Relaxed structures from a DFT study of Cl on O's site in amorphous In-Ga-Zn oxide (In:Ga:Zn = 4:1:1)

They can include metastable forms and reference structures, such as a clean host or a free molecule. Learned potentials proposed many of the starting structures, and made any amorphous part.

A periodic cell (ClGa12In48O101Zn12, charge +1), relaxed in r2SCAN:
174
Lattice="13.1748 0 0 0 13.1748 0 0 0 13.1748" pbc="T T T"
In 1.125 4.095 0.127
O 1.874 10.597 0.142
In 8.879 4.802 0.217
O 10.232 3.106 0.427
Ga 11.352 10.076 0.499
Ga 1.333 6.938 0.569
O 12.629 8.678 0.609
O 9.594 9.873 0.727
In 5.602 12.408 0.703
O 1.808 2.127 0.769
In 4.585 4.978 0.783
Zn 9.663 1.208 0.905
O 9.947 6.655 1.041
O 2.49 5.445 1.054
Zn 0.693 11.956 1.056
Ga 6.68 2.271 1.209
O 3.935 8.513 1.288
Ga 3.036 10.11 1.57
O 7.5 8.262 1.678
O 7.42 11.928 1.842
O 12.28 10.912 1.875
In 11.52 2.872 2.031
O 5.544 3.568 1.99
O 4.445 11.188 2.071
O 11.147 0.876 2.23
O 8.32 1.991 2.227
O 1.347 7.678 2.205
O 5.711 0.868 2.292
O 8.173 4.946 2.259
O 4.844 6.201 2.439
Ga 0.19 9.182 2.385
O 0.098 3.794 2.463
In 8.47 10.253 2.483
In 5.592 8.219 2.598
O 0.731 13.126 2.717
In 1.335 1.969 2.785
In 8.85 6.888 2.812
O 1.643 10.365 2.792
In 7.988 0.21 3.241
In 2.875 6.701 3.187
In 11.671 12.368 3.3
O 3.217 2.511 3.443
In 6.324 4.89 3.388
Zn 8.962 3.574 3.465
O 9.611 11.919 3.645
Ga 4.611 1.334 3.685
O 6.523 9.787 3.669
O 9.366 8.745 3.774
O 12.624 8.607 3.954
In 5.318 11.448 3.999
O 10.798 3.246 4.053
O 6.842 6.913 4.176
In 1.681 12.026 4.256
O 3.769 12.889 4.334
O 9.927 6.007 4.394
O 4.09 8.007 4.386
O 1.883 5.523 4.557
In 12.664 4.257 4.658
O 0.813 2.6 4.791
O 7.683 4.072 4.844
O 6.789 12.681 4.765
O 4.806 4.777 5.015
In 11.118 7.54 4.985
O 12.748 11.54 4.97
In 2.926 3.736 5.076
In 7.662 8.698 5.105
O 5.375 2.041 5.194
O 8.82 1.034 5.389
In 0.302 9.525 5.648
O 2.196 10.449 5.589
Zn 9.144 12.14 5.562
In 5.291 6.649 5.785
Zn 8.692 5.566 5.893
O 12.443 5.914 5.88
O 1.671 0.203 5.951
Zn 6.142 3.707 6.014
O 8.168 10.498 6.044
O 4.849 11.033 6.146
In 10.186 2.402 6.155
In 3.718 9.171 6.183
In 6.816 0.951 6.321
Ga 0.532 1.623 6.351
O 11.501 8.95 6.443
O 12.05 0.761 6.61
O 12.095 3.242 6.638
O 8.852 7.652 6.57
O 5.983 8.551 6.6
In 3.546 12.703 6.617
In 1.53 6.11 6.694
O 2.025 4.057 6.876
O 0.932 8.033 6.991
O 6.813 5.694 7.062
O 3.641 7.027 7.053
O 10.275 11.67 7.13
In 12.315 11.966 7.122
O 9.526 4.255 7.222
In 9.656 9.583 7.34
In 6.538 10.744 7.426
O 5.041 0.574 7.633
O 6.617 2.763 7.661
In 11.702 4.937 7.807
O 7.475 12.729 7.828
O 0.315 10.431 7.854
In 7.311 7.602 8.103
O 9.839 1.327 8.17
O 0.868 1.705 8.26
O 3.37 9.358 8.324
In 12.465 8.35 8.365
O 2.631 12.163 8.409
Zn 4.808 2.368 8.477
In 7.735 4.341 8.538
O 0.589 5.573 8.633
O 7.859 9.58 8.638
Zn 9.277 12.475 8.576
In 11.896 1.622 8.703
O 11.133 6.67 8.7
Ga 1.981 10.452 8.735
Ga 3.961 7.684 8.822
In 1.389 3.635 8.959
O 10.81 9.436 9.037
O 3.407 3.324 9.207
Ga 6.147 13.144 9.206
O 5.688 11.369 9.316
O 12.404 12.846 9.447
O 12.135 3.541 9.519
O 8.144 6.235 9.509
O 5.695 7.716 9.551
In 1.289 13.097 9.622
Ga 9.151 1.726 9.814
O 3.089 6.534 9.871
O 5.246 1.31 10.206
O 8.507 3.349 10.246
O 5.95 4.383 10.198
O 0.187 8.247 10.244
O 7.706 0.698 10.322
In 9.99 6.561 10.377
O 9.571 11.876 10.423
O 1.647 10.93 10.529
In 3.851 4.732 10.627
In 1.114 6.458 10.605
In 6.226 9.935 10.737
O 10.723 1.478 10.781
In 9.896 9.824 10.773
In 6.487 6.286 10.959
O 1.928 1.214 11.055
O 1.742 4.521 11.196
In 6.689 2.544 11.293
O 8.001 9.025 11.308
Zn 3.818 0.822 11.389
In 11.268 3.37 11.513
O 4.345 9.48 11.462
In 11.396 12.678 11.457
O 10.47 5.199 11.839
O 10.468 8.003 11.784
In 0.584 9.557 11.835
Zn 3.26 11.025 11.81
O 11.759 10.579 11.921
In 8.12 12.598 12.031
O 4.702 6.133 12.217
O 1.926 7.819 12.263
O 6.573 11.349 12.269
O 7.808 6.334 12.45
Cl 4.15 2.928 12.537
Zn 3.9 7.962 12.494
Ga 0.882 1.308 12.58
O 12.852 2.74 12.623
O 3.897 12.617 12.633
O 13.135 12.937 12.686
O 6.768 0.957 12.979
O 7.224 3.539 13.025
O 0.001 5.918 12.959
O 9.896 12.914 12.966
Zn 11.507 6.861 13.123
In 8.637 8.123 13.091

A periodic cell (ClGa12In48O101Zn12, charge +1), relaxed in HSE06:
174
Lattice="13.1748 0 0 0 13.1748 0 0 0 13.1748" pbc="T T T"
In 1.154 4.096 0.023
O 1.872 10.594 0.136
In 8.886 4.81 0.216
O 10.268 3.124 0.474
Ga 11.354 10.082 0.504
Ga 1.325 6.912 0.566
O 12.627 8.683 0.616
O 9.603 9.858 0.742
In 5.619 12.413 0.707
O 1.751 2.162 0.792
In 4.551 4.993 0.784
Zn 9.703 1.217 0.901
O 2.474 5.42 1.018
O 9.935 6.663 1.028
Zn 0.684 11.954 1.074
Ga 6.678 2.271 1.199
O 3.949 8.532 1.289
Ga 3.047 10.124 1.557
O 7.493 8.255 1.655
O 12.275 10.908 1.889
O 7.403 11.921 1.883
O 5.563 3.606 1.955
In 11.472 2.879 2.116
O 4.453 11.196 2.064
O 8.312 1.971 2.224
O 8.169 4.972 2.248
O 1.371 7.687 2.184
O 5.692 0.889 2.276
O 11.162 0.875 2.26
O 4.823 6.219 2.426
Ga 0.201 9.176 2.382
In 8.464 10.249 2.475
O 0.036 3.74 2.624
In 5.603 8.223 2.585
O 0.751 13.132 2.749
In 1.313 1.979 2.815
In 8.859 6.906 2.802
O 1.645 10.373 2.766
In 7.994 0.206 3.246
In 2.891 6.765 3.2
In 11.671 12.357 3.312
Zn 8.897 3.56 3.442
In 6.316 4.924 3.365
O 3.197 2.495 3.467
Ga 4.596 1.315 3.686
O 6.518 9.779 3.66
O 9.615 11.941 3.656
O 9.334 8.761 3.754
O 12.655 8.588 3.959
In 5.341 11.447 3.981
O 10.71 3.236 4.101
O 6.836 6.92 4.167
In 1.705 11.993 4.248
O 3.793 12.858 4.327
O 9.928 6.043 4.388
O 4.118 8.032 4.38
O 1.948 5.586 4.567
In 12.585 4.147 4.743
O 7.661 4.105 4.828
O 6.793 12.681 4.756
O 0.837 2.584 4.884
In 2.924 3.78 5.045
O 4.815 4.787 4.989
In 11.179 7.497 4.982
O 12.755 11.523 4.968
In 7.656 8.702 5.096
O 5.372 2.019 5.187
O 8.778 1.055 5.417
O 2.197 10.395 5.558
Zn 9.123 12.144 5.569
In 0.303 9.512 5.66
In 5.287 6.652 5.776
O 1.744 0.137 5.937
Zn 8.663 5.607 5.882
O 12.448 5.854 5.886
Zn 6.13 3.695 5.978
O 8.163 10.489 6.042
In 10.039 2.483 6.197
In 3.746 9.178 6.177
O 4.871 11.029 6.153
In 6.787 0.935 6.32
Ga 0.619 1.513 6.366
O 11.487 8.921 6.429
O 8.82 7.654 6.565
O 5.98 8.555 6.594
In 3.583 12.667 6.634
O 12.142 0.713 6.656
O 11.959 3.219 6.683
In 1.529 6.124 6.669
O 2.108 4.117 6.873
O 3.642 7.062 7.029
O 0.875 8.008 7
O 6.771 5.716 7.069
O 10.269 11.657 7.128
In 12.296 11.925 7.114
O 9.448 4.296 7.232
In 9.649 9.566 7.32
In 6.556 10.734 7.436
O 5.044 0.56 7.648
O 6.593 2.774 7.638
In 11.694 4.933 7.84
O 0.308 10.425 7.848
O 7.476 12.724 7.817
In 7.298 7.608 8.097
O 9.852 1.327 8.168
O 0.911 1.729 8.253
O 3.351 9.361 8.312
In 12.438 8.338 8.373
O 2.61 12.163 8.408
Zn 4.818 2.362 8.491
In 7.678 4.36 8.528
O 0.591 5.557 8.619
O 7.876 9.566 8.617
Zn 9.282 12.473 8.579
In 11.912 1.638 8.65
O 11.133 6.652 8.741
Ga 1.968 10.453 8.737
Ga 3.978 7.698 8.797
In 1.439 3.658 8.894
O 10.804 9.442 9.015
O 3.417 3.315 9.235
Ga 6.171 13.142 9.209
O 5.731 11.365 9.331
O 12.098 3.53 9.502
O 8.126 6.24 9.499
O 5.696 7.712 9.546
O 12.421 12.903 9.491
In 1.295 13.113 9.623
Ga 9.158 1.736 9.803
O 3.112 6.536 9.837
O 5.277 1.313 10.212
O 8.453 3.336 10.199
O 5.941 4.397 10.21
O 0.193 8.252 10.236
O 7.727 0.681 10.307
In 9.952 6.534 10.393
O 9.593 11.867 10.428
In 1.149 6.486 10.549
O 1.642 10.915 10.528
In 3.861 4.747 10.62
O 10.688 1.49 10.808
In 9.916 9.82 10.761
In 6.237 9.964 10.784
In 6.482 6.295 10.955
O 1.955 1.155 11.092
O 1.76 4.57 11.165
In 6.702 2.549 11.29
O 8.018 9.061 11.314
Zn 3.852 0.82 11.408
In 11.276 3.364 11.498
O 4.369 9.486 11.482
In 11.399 12.692 11.462
O 10.441 5.162 11.825
O 10.461 7.991 11.762
In 0.583 9.553 11.835
Zn 3.251 11.022 11.806
O 11.766 10.579 11.929
In 8.136 12.619 12.017
O 4.71 6.136 12.219
O 1.91 7.803 12.26
O 6.618 11.36 12.299
O 7.841 6.341 12.403
O 12.903 2.757 12.514
Cl 4.142 2.945 12.536
Zn 3.889 7.968 12.5
Ga 0.882 1.301 12.589
O 3.941 12.595 12.624
O 13.111 12.953 12.724
O 6.768 0.958 12.971
O 7.276 3.512 13.013
O 13.154 5.891 13.013
O 9.896 12.915 12.964
Zn 11.507 6.875 13.128
In 8.638 8.13 13.08

A periodic cell (ClGa12In48O101Zn12, charge -1), relaxed in r2SCAN:
174
Lattice="13.1748 0 0 0 13.1748 0 0 0 13.1748" pbc="T T T"
O 1.895 10.631 0.145
In 1.147 4.191 0.221
In 8.753 4.863 0.225
O 9.986 3.109 0.309
Ga 11.399 10.103 0.534
O 1.692 2.134 0.569
Ga 1.351 6.995 0.569
O 12.68 8.718 0.635
In 4.714 4.919 0.728
O 9.638 9.884 0.738
In 5.681 12.375 0.711
Zn 9.664 1.175 0.945
Zn 0.721 12.062 0.955
O 2.583 5.529 1.08
O 9.92 6.665 1.079
Ga 6.676 2.26 1.247
O 3.942 8.511 1.299
Ga 3.059 10.127 1.562
In 11.594 2.971 1.693
O 7.54 8.335 1.725
O 7.506 11.945 1.837
O 12.334 10.993 1.863
O 11.251 0.957 2.15
O 5.516 3.514 2.062
O 4.51 11.144 2.076
O 1.367 7.704 2.217
O 5.711 0.834 2.265
O 8.312 1.976 2.264
O 0.215 3.849 2.311
O 8.144 4.972 2.274
O 4.949 6.208 2.366
Ga 0.23 9.22 2.406
In 8.52 10.261 2.508
In 5.621 8.247 2.606
In 1.333 1.987 2.655
O 0.778 13.144 2.656
O 1.702 10.357 2.818
In 8.841 6.896 2.86
In 2.946 6.689 3.098
In 8.016 0.198 3.294
O 3.218 2.474 3.347
In 11.735 12.475 3.31
In 6.33 4.888 3.396
Zn 9.001 3.584 3.457
O 10.881 3.475 3.594
Ga 4.609 1.309 3.658
O 6.557 9.811 3.705
O 9.675 11.965 3.677
O 9.396 8.758 3.808
O 12.621 8.632 3.956
In 5.29 11.425 4.032
O 6.872 6.929 4.199
In 1.669 12.018 4.232
O 3.761 12.877 4.324
O 4.128 8.009 4.354
In 12.609 4.301 4.462
O 1.956 5.548 4.504
O 9.89 6.028 4.468
O 0.836 2.697 4.663
O 7.688 4.032 4.827
O 6.742 12.692 4.751
O 12.781 11.513 4.949
In 2.931 3.72 4.977
O 4.835 4.78 4.995
In 11.151 7.523 4.995
In 7.687 8.716 5.137
O 5.339 2.039 5.181
O 8.809 0.977 5.46
O 2.176 10.447 5.617
Zn 9.293 12.113 5.615
In 0.265 9.547 5.682
O 1.607 0.267 5.827
O 12.504 5.903 5.79
In 5.302 6.654 5.775
Zn 8.673 5.494 5.923
Zn 6.147 3.695 6.015
Ga 0.339 1.657 6.126
O 8.207 10.529 6.079
O 11.906 0.684 6.152
In 3.699 9.164 6.176
O 4.817 11.042 6.163
In 6.769 0.924 6.316
In 10.223 2.192 6.361
O 12.014 3.263 6.36
O 11.47 8.919 6.471
In 1.535 6.066 6.64
O 8.826 7.671 6.626
O 5.988 8.563 6.598
In 3.451 12.724 6.615
O 2.287 4.11 6.864
O 3.651 7.061 7.02
O 0.928 7.983 6.983
O 6.822 5.673 7.076
O 9.47 4.156 7.235
O 10.382 11.601 7.219
In 12.431 12.118 7.194
In 9.648 9.563 7.401
In 6.515 10.755 7.415
O 5.015 0.534 7.632
O 6.628 2.745 7.662
In 11.682 4.819 7.713
O 7.499 12.731 7.834
O 0.687 1.83 7.938
O 0.2 10.35 7.866
In 7.291 7.597 8.121
O 10.069 1.211 8.297
In 12.459 8.303 8.343
O 3.329 9.364 8.325
O 2.334 12.173 8.257
Zn 4.857 2.326 8.498
O 11.208 6.583 8.547
In 7.745 4.33 8.594
O 0.589 5.362 8.618
Zn 9.312 12.465 8.579
O 7.783 9.604 8.666
Ga 1.895 10.449 8.696
In 1.527 3.499 8.831
Ga 3.932 7.685 8.806
In 12.147 1.649 9.15
O 10.595 9.013 9.164
Ga 6.21 13.127 9.222
O 3.46 3.205 9.332
O 5.664 11.38 9.322
O 12.596 12.771 9.416
O 11.597 3.624 9.481
O 8.189 6.258 9.549
O 5.668 7.687 9.54
O 3.056 6.471 9.783
Ga 9.239 1.697 9.85
In 1.572 13.129 9.987
O 5.337 1.278 10.223
O 5.988 4.393 10.189
In 10.117 6.758 10.238
O 7.8 0.636 10.315
O 8.517 3.288 10.308
O 0.073 8.115 10.28
O 9.661 11.847 10.42
O 1.689 10.761 10.534
O 0.675 1.944 10.561
In 1.101 6.373 10.572
In 3.86 4.724 10.661
In 6.275 9.941 10.716
O 10.749 1.445 10.928
In 9.917 9.842 10.873
In 6.514 6.305 10.965
Zn 3.779 0.602 11.214
In 6.695 2.522 11.336
O 8.018 8.983 11.313
O 1.819 4.59 11.361
In 11.031 3.489 11.519
O 4.43 9.464 11.512
In 11.46 12.636 11.451
O 10.332 5.372 11.818
In 0.601 9.481 11.839
Zn 3.291 10.995 11.805
O 10.476 8.036 11.857
O 11.817 10.569 11.935
In 8.206 12.607 12.059
O 4.691 6.109 12.179
O 1.962 7.819 12.238
O 6.673 11.341 12.26
Ga 0.576 1.607 12.372
Cl 4.127 2.817 12.51
Zn 3.934 7.942 12.515
O 4.019 12.568 12.638
O 0.043 13.05 12.561
O 7.567 6.407 12.658
O 12.568 3.009 12.854
O 6.906 0.985 12.993
O 13.169 5.981 13.004
O 9.977 12.857 13.015
O 7.019 3.642 13.063
Zn 11.459 6.813 13.114
In 8.639 8.127 13.122

A periodic cell (ClGa12In48O101Zn12, charge -1), relaxed in HSE06:
174
Lattice="13.1748 0 0 0 13.1748 0 0 0 13.1748" pbc="T T T"
O 1.903 10.627 0.143
In 1.133 4.194 0.246
In 8.757 4.866 0.218
O 10.012 3.121 0.331
Ga 11.403 10.096 0.534
O 1.701 2.147 0.575
Ga 1.316 7.001 0.584
O 12.694 8.728 0.636
O 9.649 9.863 0.747
In 5.684 12.392 0.72
In 4.628 4.941 0.751
Zn 9.673 1.188 0.947
Zn 0.729 12.059 0.965
O 2.553 5.536 1.109
O 9.893 6.682 1.061
Ga 6.672 2.265 1.234
O 3.956 8.536 1.306
Ga 3.072 10.149 1.563
In 11.607 2.953 1.703
O 7.523 8.334 1.696
O 12.331 10.99 1.864
O 7.491 11.941 1.876
O 5.526 3.558 2.018
O 4.517 11.165 2.083
O 5.689 0.859 2.247
O 11.247 0.954 2.177
O 1.388 7.745 2.214
O 8.299 1.962 2.268
O 0.22 3.804 2.336
O 8.139 5 2.257
O 4.927 6.228 2.368
Ga 0.241 9.244 2.408
In 8.501 10.25 2.487
In 5.626 8.251 2.602
In 1.347 1.981 2.664
O 0.793 13.152 2.671
In 8.842 6.914 2.846
O 1.704 10.394 2.802
In 2.95 6.746 3.103
In 8.036 0.193 3.298
In 11.734 12.458 3.303
O 3.218 2.463 3.374
Zn 8.981 3.588 3.425
In 6.329 4.914 3.369
O 10.862 3.501 3.562
Ga 4.613 1.294 3.671
O 6.548 9.803 3.701
O 9.684 11.983 3.687
O 9.36 8.776 3.783
O 12.638 8.651 3.962
In 5.316 11.429 4.029
O 6.862 6.938 4.182
In 1.675 12.017 4.243
O 3.786 12.858 4.333
O 4.137 8.029 4.354
In 12.56 4.242 4.49
O 1.99 5.592 4.495
O 9.898 6.071 4.452
O 0.822 2.689 4.688
O 6.757 12.704 4.743
O 7.685 4.071 4.797
In 2.93 3.766 4.938
O 12.788 11.535 4.947
O 4.842 4.786 4.97
In 11.203 7.505 4.977
In 7.679 8.712 5.128
O 5.374 2.027 5.17
O 8.813 0.986 5.498
O 2.174 10.421 5.599
Zn 9.275 12.105 5.621
In 0.251 9.569 5.698
O 1.673 0.28 5.809
O 12.514 5.873 5.765
In 5.295 6.653 5.762
Zn 8.674 5.509 5.908
Zn 6.16 3.695 5.979
Ga 0.377 1.608 6.134
O 8.195 10.514 6.076
O 11.939 0.676 6.24
In 3.713 9.172 6.171
O 4.834 11.039 6.171
In 6.766 0.917 6.321
In 10.214 2.172 6.424
O 11.965 3.267 6.38
O 11.456 8.896 6.457
In 1.512 6.084 6.596
O 8.797 7.662 6.617
O 5.979 8.553 6.589
In 3.473 12.707 6.624
O 2.303 4.152 6.82
O 3.641 7.07 6.992
O 0.877 7.972 6.978
O 6.801 5.674 7.068
O 9.449 4.159 7.237
O 10.355 11.585 7.23
In 12.384 12.102 7.26
In 9.636 9.54 7.381
In 6.526 10.739 7.427
O 5.016 0.53 7.639
O 6.615 2.753 7.641
In 11.662 4.809 7.736
O 7.492 12.723 7.826
O 0.698 1.848 7.94
O 0.191 10.349 7.859
In 7.274 7.586 8.11
O 2.324 12.16 8.238
O 10.083 1.196 8.33
In 12.439 8.292 8.347
O 3.307 9.343 8.311
Zn 4.87 2.33 8.519
In 7.726 4.326 8.569
O 0.583 5.344 8.605
O 11.204 6.566 8.583
O 7.791 9.576 8.641
Zn 9.3 12.459 8.605
In 1.567 3.522 8.732
Ga 1.889 10.444 8.694
Ga 3.932 7.668 8.779
O 10.614 9.047 9.131
In 12.172 1.657 9.175
Ga 6.22 13.126 9.219
O 3.454 3.223 9.325
O 5.707 11.373 9.34
O 12.608 12.783 9.428
O 11.555 3.606 9.488
O 8.169 6.243 9.531
O 5.658 7.645 9.52
O 3.066 6.451 9.764
Ga 9.252 1.704 9.869
In 1.597 13.151 9.97
O 5.361 1.279 10.225
O 5.957 4.381 10.198
In 10.079 6.698 10.25
O 7.825 0.611 10.306
O 8.47 3.272 10.268
O 0.091 8.104 10.268
O 9.683 11.833 10.44
In 1.126 6.376 10.535
O 1.689 10.731 10.529
O 0.657 1.947 10.577
In 3.841 4.715 10.681
In 6.28 9.972 10.771
O 10.75 1.448 10.95
In 6.487 6.277 10.948
In 9.943 9.827 10.852
Zn 3.783 0.6 11.22
In 6.698 2.522 11.333
O 8.035 9.037 11.318
O 1.821 4.645 11.415
In 11.071 3.474 11.545
O 4.445 9.46 11.522
In 11.459 12.636 11.473
O 10.339 5.337 11.818
O 10.464 8.01 11.819
In 0.605 9.472 11.832
Zn 3.285 10.992 11.8
O 11.823 10.56 11.939
In 8.209 12.615 12.054
O 4.687 6.104 12.196
O 1.941 7.805 12.249
O 6.699 11.346 12.304
Ga 0.592 1.599 12.379
Cl 4.141 2.832 12.513
Zn 3.917 7.948 12.525
O 7.618 6.405 12.575
O 4.047 12.553 12.63
O 0.019 13.061 12.595
O 12.583 2.999 12.876
O 6.901 0.975 12.99
O 7.087 3.602 13.047
O 9.965 12.864 13.014
O 13.134 5.959 13.107
Zn 11.438 6.808 13.108
In 8.63 8.133 13.102

A periodic cell (Ga12In48O102Zn12), relaxed in r2SCAN:
174
Lattice="13.1748 0 0 0 13.1748 0 0 0 13.1748" pbc="T T T"
O 10.243 3.204 0.217
In 8.951 4.799 0.182
Ga 11.175 10.002 0.363
O 1.737 10.464 0.371
In 5.8 5.182 0.477
Ga 1.296 6.572 0.484
O 12.415 8.534 0.474
O 9.403 9.904 0.649
In 0.201 4.03 0.746
In 5.473 12.341 0.836
Zn 0.508 11.884 0.938
Zn 10.128 1.462 1.017
O 1.42 2.161 0.981
O 9.809 6.668 1.027
O 2.217 5.014 1.119
Ga 6.591 2.157 1.227
In 3.344 3.142 1.258
O 3.689 8.372 1.522
O 7.376 8.299 1.706
O 12.135 10.74 1.768
O 5.42 3.581 1.872
Ga 2.791 9.999 1.861
O 7.352 11.999 1.868
O 5.353 0.927 2.148
O 1.087 7.297 2.13
O 8.206 1.877 2.196
O 7.977 4.937 2.207
Ga 0.001 8.876 2.23
O 4.943 6.173 2.253
O 4.257 11.073 2.256
O 11.306 0.888 2.434
In 8.345 10.25 2.447
O 0.613 12.802 2.639
In 0.054 1.692 2.719
O 12.754 3.761 2.688
In 5.513 8.247 2.696
In 8.726 6.836 2.83
In 2.903 6.705 3.006
O 1.396 9.841 3.064
O 3.22 2.469 3.242
In 11.585 12.158 3.195
Zn 8.768 3.405 3.328
In 7.996 0.156 3.359
In 6.162 4.875 3.447
O 9.286 8.695 3.731
O 6.471 9.867 3.724
O 9.529 11.811 3.682
Ga 4.56 1.199 3.809
O 12.263 8.571 3.781
O 6.829 6.938 4.203
In 5.039 11.351 4.203
O 10.303 2.999 4.322
O 9.941 5.887 4.343
In 11.777 4.429 4.405
O 4.041 8.013 4.401
O 2.131 5.443 4.485
O 6.275 13.016 4.546
O 0.771 1.542 4.623
In 1.415 12.641 4.57
O 3.556 12.953 4.597
O 7.515 3.958 4.772
In 3.082 3.579 4.974
O 12.61 11.652 5.022
O 4.814 4.858 5.104
In 10.921 7.617 5.069
In 7.674 8.773 5.118
In 0.289 9.673 5.125
O 5.038 2.178 5.324
O 8.656 0.806 5.454
O 2.117 10.794 5.615
O 12.342 6.016 5.676
Zn 9.302 12.105 5.665
Zn 8.653 5.279 5.795
In 5.299 6.757 5.824
Zn 6.093 3.738 6.126
O 8.164 10.577 6.101
In 10.156 2.198 6.239
In 1.284 6.152 6.23
In 3.208 9.083 6.214
O 12.189 3.346 6.292
O 1.194 8.212 6.347
O 4.753 10.864 6.28
In 6.645 0.898 6.365
Ga 0.462 1.915 6.425
O 11.64 9.078 6.409
O 9.047 7.755 6.484
O 1.834 3.32 6.556
O 1.327 0.053 6.727
O 6.196 8.54 6.661
O 11.927 0.923 6.815
In 3.366 12.451 6.839
O 6.949 5.675 7.05
O 3.659 7.047 7.048
O 9.524 4.171 7.205
In 12.529 12.094 7.218
In 9.77 9.64 7.331
O 10.407 11.677 7.263
In 6.505 10.644 7.529
O 4.943 0.476 7.683
O 6.656 2.717 7.683
In 11.732 4.861 7.655
O 7.365 12.67 7.879
In 7.475 7.578 8.065
O 0.345 10.412 8.087
O 9.679 1.27 8.237
O 0.751 5.563 8.178
In 12.545 8.508 8.268
O 3.201 9.29 8.396
O 0.695 1.955 8.521
Zn 4.793 2.283 8.452
O 11.384 6.678 8.454
In 7.784 4.332 8.623
Zn 9.201 12.472 8.595
In 1.694 3.751 8.714
O 8.035 9.592 8.696
Ga 3.983 7.649 8.79
O 2.77 12.1 8.82
In 11.782 1.624 8.877
O 3.714 3.681 8.921
O 10.657 9.057 9.145
Ga 1.949 10.444 9.053
Ga 6.083 13.107 9.307
O 11.637 3.65 9.385
O 5.729 7.823 9.413
O 5.682 11.301 9.409
In 1.364 0.206 9.531
O 8.281 6.297 9.538
O 12.499 12.866 9.505
Ga 9.045 1.651 9.906
O 3.237 6.548 9.968
In 10.271 6.816 10.131
O 5.167 1.341 10.233
O 0.133 8.104 10.183
O 8.444 3.292 10.347
O 6.028 4.511 10.331
O 7.622 0.614 10.423
In 1.216 6.404 10.387
In 9.33 9.762 10.548
O 9.494 11.819 10.484
O 10.671 1.425 10.79
O 1.714 4.462 10.773
In 3.87 4.62 10.827
O 1.591 10.738 10.815
In 6.523 6.537 10.883
In 5.935 10.006 10.985
O 2.031 1.242 11.16
In 6.553 2.59 11.334
O 7.543 8.728 11.331
In 11.09 3.473 11.428
In 11.377 12.614 11.483
O 10.39 5.424 11.698
Zn 3.895 1.153 11.755
O 10.179 8.157 11.752
In 0.473 9.364 11.906
O 4.177 9.555 11.851
O 11.823 10.583 11.931
Zn 3.031 11.134 12.084
O 4.725 6.217 12.219
O 12.86 2.872 12.287
O 1.834 7.616 12.278
In 8.108 12.697 12.272
O 6.611 11.338 12.435
Ga 0.811 1.45 12.498
O 4.209 3.079 12.453
Zn 3.769 7.896 12.645
O 7.458 6.232 12.727
O 13.06 13.08 12.721
O 3.849 12.704 12.761
O 6.612 0.985 12.944
O 12.952 5.802 12.962
Zn 11.343 6.862 13.022
O 7.151 3.571 13.098
In 8.48 8.088 13.11
O 9.938 13.049 13.072
